Relaxed structures: amorphous SiO2/HfO2 with an oxide layer of 75% W and 25% Gd

Each slab has the added oxide between SiO2 below and HfO2 above. Learned potentials melted, quenched and relaxed it. DFT then relaxed only its middle, for up to 12 steps.

A slab (Gd2Hf24O117Si24W6), relaxed in r2SCAN:
173
Lattice="10.5 0 0 0 10.5 0 0 0 30" pbc="T T F"
O 2.104 0.169 5.122
O 1.002 2.716 5.06
O 2.278 7.878 5.081
O 9.487 4.816 5.177
O 1.642 5.239 5.188
O 3.65 2.209 5.325
O 10.461 9.365 5.384
Si 0.465 4.179 5.602
Si 2.14 1.703 5.674
Si 1.547 9.244 5.663
O 7.857 9.764 5.73
O 6.905 5.936 5.825
O 4.192 6.049 5.767
Si 2.596 6.413 5.786
O 9.032 7.354 5.767
O 5.622 3.816 5.924
Si 8.516 5.862 6.038
O 6.033 1.217 6.096
Si 9.152 8.893 6.196
Si 4.952 2.414 6.272
Si 5.515 5.344 6.439
Si 6.982 0.121 6.799
O 0.287 3.91 7.192
O 2.01 1.713 7.31
O 2.138 6.531 7.341
O 1.738 9.137 7.267
O 8.753 5.523 7.602
O 6.092 9.52 7.628
O 8.085 0.843 7.782
O 4.447 2.524 7.823
O 9.304 9.105 7.831
O 5.449 5.414 8.075
O 3.814 0.083 8.19
Si 2.284 7.912 8.164
Si 9.769 4.477 8.292
Si 3.244 1.565 8.353
O 3.886 8.082 8.412
Si 4.805 9.402 8.6
Si 8.955 10.379 8.797
O 8.994 3.333 9.128
O 10.497 5.344 9.425
O 1.444 7.54 9.482
O 10.29 0.439 9.578
Si 5.601 5.303 9.683
O 2.91 1.865 9.877
O 7.933 10.101 10.035
O 7.083 4.817 10.116
O 5.184 9.623 10.137
O 4.629 4.184 10.336
Si 1.061 6.141 10.265
Si 8.067 3.573 10.447
O 5.169 6.721 10.397
O 2.259 5.115 10.598
O 7.333 2.151 10.716
Si 0.086 0.345 11.206
Si 7.721 0.667 11.266
Si 3.494 4.498 11.446
Si 2.842 1.637 11.477
O 0.553 9.344 11.547
O 2.848 7.894 11.611
O 1.283 1.286 11.739
O 0.5 6.716 11.681
Si 4.32 7.175 11.73
Si 5.119 9.92 11.724
O 8.946 3.969 11.771
O 3.845 0.438 11.972
O 9.197 0.73 11.973
Si 1.305 8.056 12.11
O 6.502 0.133 12.174
O 3.158 3.085 12.17
O 4.021 5.713 12.442
O 5.117 8.425 12.409
O 7.458 2.763 13.697
W 8.814 3.807 13.674
O 1.299 8.156 13.743
O 8.568 5.694 13.94
O 10.425 2.995 14.065
O 3.821 9.141 14.778
W 2.39 8.318 15.231
O 8.798 3.956 15.708
O 0.255 5.533 15.654
W 9.008 6.181 15.775
O 2.876 6.692 15.754
O 9.068 7.943 15.811
Hf 0.417 3.502 16.012
O 1.483 1.622 16.374
O 7.253 6.076 16.419
O 2.35 4.113 16.517
O 1.578 9.297 16.515
O 6.139 2.318 16.692
O 7.908 10.463 16.891
Gd 7.274 8.261 17.394
W 2.888 5.538 17.518
O 5.596 9.781 17.638
W 1.583 0.421 17.685
W 6.645 0.942 17.69
O 10.066 3.03 17.701
Gd 7.66 4.045 17.732
O 4.538 6.346 17.651
O 9.245 5.91 17.82
O 1.488 6.434 18.067
O 10.452 10.361 18.235
O 3.219 10.465 18.255
O 7.744 1.979 18.762
O 3.328 4.768 19.177
O 1.494 1.545 19.296
O 8.459 8.539 19.253
O 6.261 4.876 19.381
O 6.018 7.901 19.45
O 5.838 0.801 19.54
Hf 10.174 6.175 19.61
O 3.474 7.917 19.575
Hf 4.708 9.561 19.572
Hf 10.241 2.756 19.659
O 0.82 4.511 19.682
Hf 4.769 6.251 19.79
O 0.541 8.025 19.813
O 8.8 4.125 19.887
Hf 9.901 9.718 20.125
O 9.275 1.189 20.499
O 8.596 6.408 20.924
Hf 7.289 0.963 21.029
Hf 7.368 8.045 21.032
O 3.318 10.01 20.983
Hf 2.269 4.505 21.108
Hf 7.308 4.676 21.064
Hf 2.13 7.991 21.079
Hf 2.35 1.244 21.188
O 3.417 2.844 21.219
O 3.397 6.183 21.322
O 5.988 9.707 21.437
O 0.816 2.755 21.545
O 6.6 2.791 21.519
O 0.881 6.259 21.535
O 6.064 6.319 21.535
O 8.477 9.653 21.521
O 0.873 9.839 21.54
O 2.009 1.039 23.187
O 7.256 1.035 23.175
O 2.012 4.536 23.193
O 7.259 4.542 23.177
O 2.009 8.032 23.186
O 7.257 8.033 23.181
O 4.729 1.027 23.375
O 9.985 1.037 23.376
O 4.734 4.53 23.384
O 9.986 4.534 23.381
O 4.733 8.028 23.381
O 9.984 8.035 23.375
Hf 0.602 2.785 23.675
Hf 5.845 2.779 23.659
Hf 0.603 6.285 23.672
Hf 5.851 6.28 23.669
Hf 0.6 9.784 23.666
Hf 5.847 9.78 23.664
Hf 3.265 1.026 24.772
Hf 8.512 1.034 24.76
Hf 3.268 4.527 24.777
Hf 8.512 4.534 24.764
Hf 3.265 8.026 24.772
Hf 8.515 8.034 24.763
O 7.22 2.786 25.126
O 1.973 6.286 25.149
O 7.222 6.285 25.143
O 1.973 9.784 25.138
O 7.221 9.79 25.133
O 1.973 2.779 25.15
O 4.417 2.774 25.194
O 9.66 2.783 25.196
O 4.416 6.276 25.199
O 9.662 6.286 25.19
O 4.416 9.776 25.197
O 9.662 9.784 25.189

A slab (Gd2Hf24O117Si24W6), relaxed in r2SCAN:
173
Lattice="10.5 0 0 0 10.5 0 0 0 31" pbc="T T F"
O 3.56 4.599 5.486
O 1.228 3.155 5.689
O 6.222 5.467 5.74
O 5.62 2.829 5.812
O 1.014 5.761 5.839
O 0.452 0.403 6.084
Si 5.069 4.354 6.133
Si 2.032 4.522 6.138
O 6.392 0.08 6.197
O 8.871 6.285 6.154
O 6.923 8.059 6.261
O 0.21 8.219 6.344
Si 7.275 6.494 6.495
Si 0.953 1.858 6.65
Si 10.4 6.647 6.64
Si 6.131 1.59 6.764
Si 10.399 9.663 7.016
Si 7.186 9.444 7.076
O 8.786 9.761 7.187
O 2.431 1.623 7.259
O 7.603 1.926 7.324
O 10.278 2.245 7.704
O 4.848 4.446 7.739
O 2.263 4.556 7.75
O 5.017 1.381 7.918
O 8.531 4.134 8.079
O 7.056 6.276 8.087
Si 8.781 2.547 8.211
O 0.083 6.417 8.25
Si 3.51 1.493 8.452
O 0.661 9.747 8.462
O 6.623 9.384 8.611
Si 3.548 4.322 8.709
Si 7.683 5.137 9.018
O 3.064 0.186 9.261
O 3.448 2.837 9.356
O 2.558 8.161 9.476
Si 1.862 9.62 9.53
O 8.728 2.003 9.706
O 3.415 5.572 9.691
Si 10.477 5.745 9.717
O 0.513 4.17 9.958
O 6.612 4.391 9.959
O 8.889 5.722 10.022
Si 6.565 9.343 10.259
Si 2.635 6.819 10.4
O 1.041 6.513 10.672
O 7.173 0.242 10.847
O 7.349 8.017 10.822
O 5.054 9.212 10.878
O 1.091 9.925 10.914
Si 1.48 3.48 11.023
Si 8.187 1.476 11.136
O 1.186 1.97 11.247
Si 6.596 4.151 11.598
O 3.585 7.103 11.652
O 7.519 2.794 11.845
Si 0.575 0.596 11.911
O 9.474 0.871 11.943
O 2.458 4.283 11.896
O 5.101 3.873 12.098
O 7.14 5.574 12.192
Si 4.483 8.358 12.172
Si 7.254 7.205 12.266
O 5.837 7.779 12.906
O 8.638 7.53 13.036
O 3.4 9.212 13.015
O 1.255 0.274 13.319
O 0.782 8.251 13.416
W 3.757 4.058 13.541
Si 1.954 9.358 13.803
O 2.792 2.741 14.093
Si 9.809 7.993 14.075
O 3.179 5.525 14.244
O 5.224 3.816 14.791
O 9.289 9.34 14.785
O 9.989 6.848 15.216
O 2.276 9.332 15.356
O 8.95 1.133 15.909
O 6.426 5.961 15.901
O 6.647 9.691 15.929
O 9.301 4.54 16.346
W 8.325 9.95 16.336
W 5.611 4.477 16.502
O 2.621 1.254 16.836
W 9.494 6.205 16.921
O 3.825 3.599 16.971
O 6.879 3.414 17.125
O 8.635 8.174 17.064
Hf 2.922 9.707 17.166
O 0.857 3.233 17.44
Gd 9.077 2.58 17.543
O 4.222 8.34 17.547
Gd 6.188 7.555 17.565
W 2.486 2.716 17.835
O 4.974 5.529 17.945
O 0.48 6.083 17.894
O 8.097 0.206 18.072
O 8.087 5.98 18.122
O 1.281 9.713 18.191
O 4.354 0.381 18.463
O 2.805 4.09 19.441
O 2.218 1.71 19.483
O 9.588 4.045 19.582
O 9.764 1.419 19.687
O 6.258 9.33 19.684
O 6.244 6.709 19.784
O 6.293 4.179 19.858
O 2.751 6.62 19.854
O 9.707 9.375 19.878
Hf 4.522 5.337 19.985
Hf 0.992 5.485 19.972
Hf 0.937 10.462 19.967
Hf 8.084 0.051 20.104
O 6.272 1.286 20.05
Hf 8.016 5.332 20.108
O 9.766 6.547 20.077
W 4.77 10.464 20.14
O 2.967 9.724 20.172
Hf 2.642 2.74 21.248
Hf 9.762 2.73 21.255
Hf 6.28 2.825 21.339
O 1.004 3.925 21.33
Hf 2.804 7.986 21.349
O 4.41 3.804 21.431
Hf 6.326 7.912 21.363
Hf 9.772 8.012 21.378
O 1.041 9.049 21.488
O 4.321 1.248 21.566
O 8.051 3.844 21.594
O 4.678 9.092 21.599
O 7.966 9.091 21.578
O 8.134 1.331 21.748
O 1.028 1.358 21.74
O 4.547 6.543 21.738
O 7.937 6.545 21.795
O 1.094 6.568 21.77
O 2.766 2.448 23.415
O 6.268 2.452 23.412
O 9.76 2.455 23.416
O 2.782 7.697 23.408
O 6.275 7.701 23.408
O 9.768 7.702 23.415
O 2.774 5.17 23.608
O 6.274 5.173 23.61
O 9.774 5.176 23.618
O 2.771 10.422 23.604
O 6.275 10.426 23.603
O 9.773 10.425 23.606
Hf 1.021 1.038 23.897
Hf 4.522 1.04 23.893
Hf 8.022 1.044 23.895
Hf 1.026 6.286 23.898
Hf 4.526 6.289 23.894
Hf 8.023 6.292 23.9
Hf 2.772 3.702 25
Hf 6.271 3.702 25
Hf 9.77 3.703 25.005
Hf 2.776 8.95 24.993
Hf 6.275 8.954 24.992
Hf 9.773 8.955 24.998
O 1.016 2.406 25.371
O 4.521 2.408 25.367
O 8.015 2.41 25.373
O 1.026 4.848 25.43
O 4.52 4.852 25.426
O 8.021 4.853 25.43
O 1.031 7.657 25.365
O 4.53 7.659 25.366
O 8.02 7.661 25.372
O 1.024 10.097 25.424
O 4.523 10.101 25.418
O 8.025 10.104 25.421

A slab (Gd2Hf24O117Si24W6), relaxed in r2SCAN:
173
Lattice="10.5 0 0 0 10.5 0 0 0 30" pbc="T T F"
O 8.038 7.598 5.039
O 1.297 8.131 5.125
O 9.515 9.741 5.062
O 1.614 5.299 5.242
O 1.598 0.231 5.289
O 8.597 4.931 5.425
O 2.584 2.646 5.539
O 6.602 9.758 5.518
Si 0.568 9.525 5.622
Si 8.099 9.102 5.669
O 4.185 0.449 6
O 0.085 3.268 6.037
Si 1.607 3.85 6.047
Si 8.619 6.443 6.003
Si 1.216 6.733 5.965
Si 2.69 1.112 6.122
O 10.165 6.702 6.405
Si 9.147 3.828 6.5
O 7.977 2.748 6.666
Si 5.559 10.349 6.658
O 0.426 9.484 7.249
O 2.138 6.81 7.3
O 8.351 9.051 7.281
O 6.371 1.012 7.405
O 7.773 6.522 7.376
O 2.039 4.202 7.565
O 2.243 1.185 7.691
O 9.152 0.88 7.866
Si 7.746 1.691 7.862
O 5.19 9.317 7.89
O 9.245 4.48 8.009
Si 9.56 9.828 8.036
Si 2.451 5.575 8.313
O 6.657 4.666 8.636
Si 8.066 5.465 8.556
O 4.051 5.562 8.559
Si 2.718 0.992 9.231
O 4.19 0.453 9.377
O 7.54 2.165 9.407
Si 5.274 4.985 9.416
Si 5.245 9.588 9.545
O 1.564 5.627 9.644
O 9.676 9.45 9.578
O 6.582 8.354 9.809
O 8.35 6.313 9.913
O 2.548 2.42 10.029
O 1.739 10.483 10.096
O 4.959 3.698 10.342
O 4.166 8.616 10.361
O 6.226 0.097 10.496
O 5.466 6.104 10.573
Si 7.565 7.517 10.687
Si 7.19 1.329 10.757
Si 9.388 9.83 11.109
O 8.588 0.702 11.346
Si 1.502 5.656 11.257
Si 2.495 2.691 11.626
O 2.553 6.834 11.638
O 8.594 8.479 11.589
Si 3.53 8.109 11.73
Si 1.659 10.405 11.718
O 6.609 2.387 11.882
Si 5.286 3.311 11.879
O 1.956 4.198 11.858
O 0.08 6.032 11.855
O 0.196 9.768 12.048
Si 5.633 6.245 12.155
O 7.195 6.717 12.194
O 1.712 1.424 12.296
O 3.946 2.609 12.398
O 2.749 9.389 12.387
O 4.719 7.454 12.699
O 5.493 4.734 12.838
Gd 9.372 6.954 13.242
O 5.532 2.521 14.726
O 0.113 8.082 14.717
O 9.939 5.247 14.756
O 9.726 0.271 14.907
O 1.03 2.707 14.948
O 7.934 6.887 15.305
O 4.915 6.912 15.456
Gd 5.423 4.688 15.585
W 0.111 9.545 15.736
O 1.769 10.277 15.654
O 3.243 4.143 15.974
W 8.852 5.605 16.109
W 5.484 1.629 16.249
O 7.594 4.323 16.25
O 4.102 0.518 16.377
W 1.724 3.281 16.389
O 7.131 0.861 16.549
O 8.842 9.292 16.79
W 4.724 7.5 17.128
O 3.152 8.345 17.078
O 0.526 4.373 17.21
O 5.253 2.951 17.36
O 5.917 8.777 17.475
O 1.857 1.847 17.597
Hf 2.499 10.303 17.576
O 5.327 5.718 17.651
O 9.579 6.254 17.68
O 0.712 9.259 17.697
W 8.364 0.173 17.82
O 9.583 1.465 17.931
O 3.993 10.281 19.046
Hf 0.492 5.533 19.052
O 6.978 0.222 19.178
O 4.457 7.418 19.25
O 1.926 3.893 19.344
O 1.763 7.191 19.325
O 9.14 9.752 19.295
O 6.996 3.971 19.398
Hf 0.614 2.257 19.543
O 6.978 7.392 19.532
O 1.484 0.265 19.567
Hf 5.984 5.62 19.599
Hf 5.609 9.101 19.678
Hf 0.421 8.792 19.818
O 9.915 4.07 19.89
O 9.924 6.936 20.11
O 9.472 1.78 20.619
O 4.074 2.031 20.812
O 4.376 5.335 20.768
Hf 3.126 0.296 20.883
Hf 8.174 3.547 20.877
Hf 3.079 7.202 20.881
Hf 8.284 0.233 21.002
Hf 3.094 3.741 20.988
Hf 8.302 7.482 21.039
O 4.299 9.056 21.215
O 1.598 2.148 21.348
O 1.784 8.889 21.346
O 1.851 5.563 21.429
O 7.326 5.559 21.38
O 6.945 9.12 21.372
O 7.106 1.943 21.477
O 9.58 9.098 21.455
O 2.934 7.278 23.05
O 2.934 0.278 23.051
O 8.185 0.278 23.055
O 2.932 3.778 23.053
O 8.184 3.778 23.057
O 8.186 7.277 23.055
O 0.406 0.278 23.244
O 5.656 0.278 23.247
O 0.404 3.779 23.248
O 5.654 3.776 23.247
O 0.405 7.279 23.247
O 5.658 7.277 23.246
Hf 1.52 2.029 23.534
Hf 6.772 2.028 23.54
Hf 1.52 5.529 23.534
Hf 6.771 5.526 23.538
Hf 1.521 9.028 23.532
Hf 6.772 9.027 23.537
Hf 4.184 0.276 24.637
Hf 9.437 0.277 24.638
Hf 4.183 3.775 24.638
Hf 9.434 3.777 24.641
Hf 4.185 7.277 24.634
Hf 9.435 7.278 24.64
O 2.889 2.03 25.009
O 8.141 2.03 25.015
O 2.888 5.532 25.008
O 8.139 5.529 25.013
O 2.89 9.031 25.007
O 8.14 9.03 25.012
O 0.082 2.026 25.061
O 5.331 2.027 25.064
O 0.082 5.528 25.062
O 5.329 5.526 25.06
O 0.083 9.028 25.06
O 5.331 9.026 25.06

A slab (Gd2Hf24O117Si24W6), relaxed in r2SCAN:
173
Lattice="10.5 0 0 0 10.5 0 0 0 30" pbc="T T F"
O 6.117 7.909 5.112
O 3.55 8.438 5.05
O 0.806 8.001 5.245
O 8.722 7.001 5.283
O 2.307 5.9 5.492
O 5.354 0.035 5.71
Si 2.321 7.546 5.673
Si 4.986 8.916 5.737
O 6.654 5.325 5.753
Si 7.18 6.887 5.843
O 6.625 2.439 6.114
Si 10.06 7.42 6.149
Si 6.469 0.862 6.634
O 7.717 10.283 6.578
O 0.992 3.598 6.685
Si 6.401 3.985 6.695
Si 1.484 5.181 6.74
O 0.138 6.085 6.91
O 9.618 8.591 7.201
O 4.889 4.062 7.265
O 7.299 7.582 7.328
O 2.421 7.739 7.287
O 4.834 8.659 7.343
Si 8.091 9.01 7.565
O 7.447 4.266 7.894
Si 1.266 2.675 8.02
O 2.571 5.163 7.966
O 0.709 1.144 8.133
Si 3.432 8.661 8.137
O 2.777 10.134 8.13
O 2.889 2.609 8.211
O 6.251 1.048 8.259
Si 3.678 4.028 8.331
Si 1.543 0.11 9.093
O 7.788 9.5 9.06
O 0.581 3.467 9.257
Si 7.548 5.01 9.327
Si 7.002 0.346 9.539
O 8.826 6.015 9.556
O 3.729 8.147 9.595
O 6.187 5.851 9.678
O 4.13 4.323 9.847
O 0.701 9.356 9.769
O 8.137 1.297 10.17
O 2.06 0.844 10.434
O 7.706 3.913 10.497
O 5.925 10.435 10.643
Si 5.064 5.306 10.733
Si 0.596 3.564 10.867
Si 9.427 6.066 11.075
O 0.203 5.085 11.239
Si 3.587 7.923 11.172
Si 0.68 8.59 11.209
O 9.875 7.621 11.402
O 10.115 2.431 11.492
O 2.082 3.236 11.455
O 4.318 6.533 11.472
O 2.007 7.727 11.471
Si 8.708 1.64 11.641
Si 2.589 1.719 11.69
O 4.158 1.431 11.822
O 5.732 4.488 11.949
Si 5.056 0.062 12.005
O 4.112 9.212 11.986
Si 7.34 4.248 12.144
O 8.318 5.613 12.176
O 7.737 2.661 12.521
O 0.559 9.581 12.507
O 8.689 0.367 12.602
O 1.912 1.255 13.104
O 5.903 0.196 13.335
Si 1.279 10.443 13.725
Gd 8.982 9.064 13.816
O 7.123 4.37 13.983
O 7.64 7.323 14.36
O 2.486 9.498 14.381
Gd 7.008 1.643 14.464
O 0.323 7.684 14.651
O 0.142 0.021 14.85
W 7.316 5.761 15.147
O 9.317 5.433 15.317
O 2.989 6.669 15.275
W 1.883 8.046 15.378
O 8.179 10.387 15.354
O 5.582 6.011 15.589
O 9.099 2.414 15.739
O 5.461 2.241 15.992
O 3.284 4.062 16.44
W 9.406 0.84 16.471
O 7.634 5.272 16.993
Hf 4.085 5.874 16.999
W 9.704 5.666 17.125
O 1.823 8.342 17.125
O 7.276 8.45 17.123
W 4.242 2.711 17.233
O 3.082 1.375 17.26
O 9.746 7.378 17.297
O 0.915 5.158 17.433
O 0.422 0.73 17.479
O 8.199 0.858 17.781
O 5.285 4.559 17.837
O 4.959 7.467 17.914
W 6.458 8.319 18.629
O 5.272 2.283 18.819
O 5.423 10.003 18.83
O 9.131 5.075 18.852
O 3.035 6.17 18.922
Hf 1.62 1.295 19.124
O 0.403 2.993 19.054
O 2.909 3.087 19.091
Hf 6.974 4.688 19.052
Hf 1.746 8.13 19.228
O 2.707 9.95 19.237
O 7.8 2.867 19.263
Hf 6.833 1.018 19.444
O 7.263 6.74 19.371
Hf 1.459 4.676 19.532
O 0.156 9.135 19.485
O 7.675 9.61 19.56
O 0.618 6.576 19.848
O 5.381 4.686 20.427
O 0.097 1.065 20.498
Hf 9.475 2.873 20.546
Hf 4.247 2.841 20.635
O 5.269 8.087 20.552
Hf 4.217 9.898 20.569
Hf 9.299 6.22 20.661
Hf 4.227 6.36 20.662
Hf 9.328 9.875 20.672
O 5.414 1.074 20.945
O 2.867 1.262 20.993
O 0.104 4.5 21.041
O 2.795 8.029 21.032
O 8.143 1.129 21.078
O 2.889 4.641 21.113
O 8.041 4.636 21.086
O 8.647 8.035 21.228
O 9.318 2.848 22.74
O 4.069 2.851 22.742
O 4.069 6.34 22.74
O 9.318 6.345 22.74
O 4.072 9.841 22.736
O 9.324 9.843 22.739
O 1.539 2.844 22.931
O 6.789 2.845 22.934
O 1.54 6.343 22.931
O 6.79 6.343 22.936
O 1.544 9.844 22.938
O 6.795 9.842 22.928
Hf 2.656 1.095 23.221
Hf 7.907 1.095 23.216
Hf 2.659 4.594 23.223
Hf 7.908 4.594 23.222
Hf 2.659 8.092 23.218
Hf 7.91 8.093 23.222
Hf 0.07 2.844 24.325
Hf 5.321 2.844 24.327
Hf 0.072 6.343 24.325
Hf 5.321 6.342 24.328
Hf 0.071 9.842 24.327
Hf 5.324 9.841 24.32
O 1.215 1.095 24.75
O 4.024 1.096 24.692
O 6.466 1.091 24.741
O 9.272 1.097 24.693
O 1.219 4.591 24.748
O 4.025 4.601 24.701
O 9.276 4.601 24.698
O 1.221 8.091 24.748
O 4.028 8.094 24.69
O 6.471 8.095 24.748
O 9.278 8.095 24.697
O 6.469 4.59 24.752

A slab (Gd2Hf24O117Si24W6), relaxed in r2SCAN:
173
Lattice="10.5 0 0 0 10.5 0 0 0 30" pbc="T T F"
O 10.174 3.996 5.041
O 0.719 6.55 5.109
O 10.313 9.225 5.201
O 7.575 3.194 5.343
O 9.475 1.37 5.432
O 2.319 4.42 5.419
O 6.128 1.006 5.519
Si 9.132 2.937 5.749
O 4.923 3.544 5.693
Si 0.816 5 5.673
Si 0.765 8.012 5.812
O 2.261 8.677 5.872
Si 6.217 2.586 6.02
O 4.152 6.164 5.961
Si 10.264 0.127 6.086
O 5.412 8.695 6.095
Si 3.755 4.588 6.192
O 3.888 0.28 6.272
O 1.303 0.606 6.302
Si 5.433 10.312 6.413
Si 2.505 10.096 6.675
Si 4.936 7.294 6.838
O 0.504 5.069 7.271
O 6.242 6.45 7.285
O 9.269 3.171 7.353
O 0.287 7.834 7.357
O 9.679 10.195 7.549
O 6.409 2.52 7.645
O 8.171 8.088 7.706
O 3.454 4.271 7.756
O 6.099 10.469 7.896
Si 9.75 4.507 8.138
O 4.032 7.667 8.142
Si 9.619 8.668 8.106
O 8.523 5.543 8.265
Si 7.463 6.754 8.278
O 2.544 9.824 8.267
Si 6.594 1.3 8.706
Si 3.385 8.771 9.148
Si 2.68 4.386 9.166
O 8.107 0.949 9.334
O 1.75 3.041 9.277
O 1.745 5.713 9.601
O 9.744 8.305 9.622
O 10.033 4.149 9.711
O 6.826 6.851 9.784
O 5.738 1.643 10.019
O 2.294 8.136 10.114
O 4.501 9.448 10.09
Si 0.599 3.145 10.443
O 3.689 4.348 10.462
Si 8.911 0.903 10.789
O 10.282 1.794 10.781
Si 1.634 6.872 10.794
Si 9.533 8.332 11.21
Si 6.796 6.945 11.409
O 9.346 9.942 11.409
Si 6.181 1.54 11.583
O 0.329 7.419 11.605
O 1.466 3.743 11.746
Si 4.73 9.343 11.707
O 7.79 1.496 11.793
O 8.268 7.515 11.799
Si 2.878 4.599 11.867
O 5.699 8.014 11.946
O 2.506 6.2 12.017
O 6.351 5.538 12.138
O 5.508 0.199 12.186
O 5.697 2.899 12.247
O 3.438 9.025 12.55
Si 5.612 4.321 12.952
O 3.974 4.555 13.074
Gd 3.7 7.481 14.048
O 6.218 4.115 14.441
O 9.261 4.416 14.381
O 3.877 1.796 15.011
O 4.495 9.324 15.088
O 1.897 7.193 15.211
O 1.106 2.993 15.291
O 5.088 6.227 15.353
W 4.823 0.463 15.727
W 9.908 3.45 15.672
O 7.902 8.951 15.844
O 6.542 0.923 15.851
O 9.024 1.893 15.965
W 6.109 4.898 16.145
O 7.482 6.207 16.548
Gd 2.728 2.784 16.817
O 7.234 3.577 16.772
O 2.141 4.972 16.846
W 1.655 6.694 16.928
O 1.605 0.665 17.078
O 4.754 4.188 17.164
O 9.98 4.364 17.234
W 7.494 7.96 17.174
O 10.479 7.382 17.277
O 4.288 0.683 17.413
Hf 7.672 1.647 17.519
O 5.773 8.264 17.527
O 2.925 7.617 17.778
O 9.399 0.464 18.022
W 0.585 0.598 18.512
O 6.838 0.072 18.683
O 8.453 8.521 18.673
O 0.911 2.502 18.805
O 6.142 2.465 19.004
O 8.669 2.705 18.998
O 0.928 5.903 19.049
O 6.094 5.902 18.969
O 0.876 9.295 19.022
O 3.587 2.521 19.1
Hf 4.69 7.513 19.216
Hf 10.06 4.192 19.336
O 3.642 5.759 19.274
O 8.882 5.897 19.282
Hf 4.961 4.191 19.43
Hf 10.188 7.522 19.398
O 3.95 9.462 19.396
Hf 4.926 0.784 19.474
O 1.248 0.681 20.403
O 6.325 7.913 20.463
Hf 7.575 9.64 20.522
Hf 2.258 2.483 20.644
Hf 7.412 6.071 20.604
Hf 2.344 9.355 20.644
Hf 7.545 2.447 20.671
Hf 2.226 5.873 20.673
O 1.08 4.13 20.787
O 6.386 4.236 20.851
O 1.137 7.66 20.858
O 6.253 0.68 20.999
O 8.81 0.683 21.041
O 3.597 0.786 21.109
O 3.647 4.11 21.111
O 8.909 4.094 21.099
O 3.613 7.603 21.053
O 8.866 7.786 21.062
O 2.465 2.447 22.726
O 7.716 2.449 22.731
O 2.457 5.933 22.729
O 7.707 5.933 22.731
O 2.464 9.437 22.728
O 7.716 9.436 22.729
O 4.99 2.442 22.923
O 10.239 2.438 22.921
O 4.983 5.941 22.93
O 10.233 5.935 22.925
O 4.986 9.438 22.924
O 10.24 9.433 22.917
Hf 3.875 0.691 23.212
Hf 9.126 0.685 23.211
Hf 3.869 4.189 23.216
Hf 9.116 4.185 23.216
Hf 3.869 7.688 23.216
Hf 9.121 7.684 23.213
Hf 1.207 2.438 24.309
Hf 6.458 2.441 24.313
Hf 1.202 5.933 24.313
Hf 6.453 5.938 24.316
Hf 1.206 9.434 24.308
Hf 6.456 9.438 24.311
O 0.059 0.683 24.736
O 2.498 0.69 24.677
O 5.309 0.689 24.739
O 7.749 0.69 24.677
O 0.052 4.185 24.742
O 2.493 4.187 24.687
O 5.302 4.189 24.745
O 7.743 4.189 24.692
O 0.055 7.686 24.741
O 2.494 7.686 24.684
O 5.305 7.693 24.746
O 7.746 7.686 24.682
